Relaxed crystal structures

Sc2SiS (Cmcm), relaxed in r2SCAN:
{"group": "Cmcm", "cell": {"a": 3.81, "b": 20.342, "c": 3.697}, "sites": [["Sc", "4c", 0, 0.0663, 0.25], ["Sc", "4c", 0, 0.3228, 0.25], ["Si", "4c", 0, 0.4586, 0.25], ["S", "4c", 0, 0.1918, 0.25]]}

InSiS3 (P-31m), relaxed in r2SCAN:
{"group": "P-31m", "cell": {"a": 6.233, "c": 6.831}, "sites": [["In", "2c", "1/3", "2/3", 0], ["Si", "2e", 0, 0, 0.165], ["S", "6k", 0.3314, 0, 0.2459]]}

InSiS3 (P1), relaxed in r2SCAN:
{"group": "P1", "cell": {"a": 6.393, "b": 6.141, "c": 6.58, "alpha": 95.77, "beta": 102.6, "gamma": 101.59}, "sites": [["In", "1a", 0.42, 0.42, 0.42], ["In", "1a", 0.2462, 0.9536, 0.8768], ["Si", "1a", 0.8402, 0.2383, 1.0268], ["Si", "1a", 0.9811, 0.7998, 0.3007], ["S", "1a", 0.5999, 1.0323, 0.7737], ["S", "1a", 0.7292, 0.548, 1.0737], ["S", "1a", 0.9896, 0.675, 0.5883], ["S", "1a", 0.8656, 0.1067, 0.322], ["S", "1a", 0.297, 0.8545, 0.2404], ["S", "1a", 0.145, 0.319, 0.9457]]}

Ba3SiS5 (Pnma), relaxed in r2SCAN:
{"group": "Pnma", "cell": {"a": 12.042, "b": 9.506, "c": 8.617}, "sites": [["Ba", "4c", 0.0214, 0.25, 0.1135], ["Ba", "8d", 0.182, 0.0196, 0.5766], ["Si", "4c", 0.4027, 0.25, 0.806], ["S", "4c", 0.2283, 0.25, 0.8499], ["S", "4c", 0.2664, 0.25, 0.3177], ["S", "4c", 0.4942, 0.25, 0.0145], ["S", "8d", 0.0556, 0.5653, 0.1847]]}

GeSiS3 (P21/c), relaxed in r2SCAN:
{"group": "P2_1/c", "cell": {"a": 7.272, "b": 10.759, "c": 6.592, "beta": 107.09}, "sites": [["Ge", "4e", 0.1257, 0.0355, 0.2753], ["Si", "4e", 0.2936, 0.7261, 0.4769], ["S", "4e", 0.0438, 0.6642, 0.8907], ["S", "4e", 0.2075, 0.5346, 0.4387], ["S", "4e", 0.4877, 0.7407, 0.7927]]}

ScSiS3 (P-31m), relaxed in r2SCAN:
{"group": "P-31m", "cell": {"a": 6.228, "c": 6.687}, "sites": [["Sc", "2c", "1/3", "2/3", 0], ["Si", "2e", 0, 0, 0.1659], ["S", "6k", 0.3345, 0, 0.241]]}

Sc3SiS2 (Cmcm), relaxed in r2SCAN:
{"group": "Cmcm", "cell": {"a": 3.78, "b": 30.681, "c": 3.69}, "sites": [["Sc", "4c", 0, 0.0439, 0.25], ["Sc", "4c", 0, 0.2072, 0.25], ["Sc", "4c", 0, 0.3805, 0.25], ["Si", "4c", 0, 0.4728, 0.25], ["S", "4c", 0, 0.1253, 0.25], ["S", "4c", 0, 0.2929, 0.25]]}
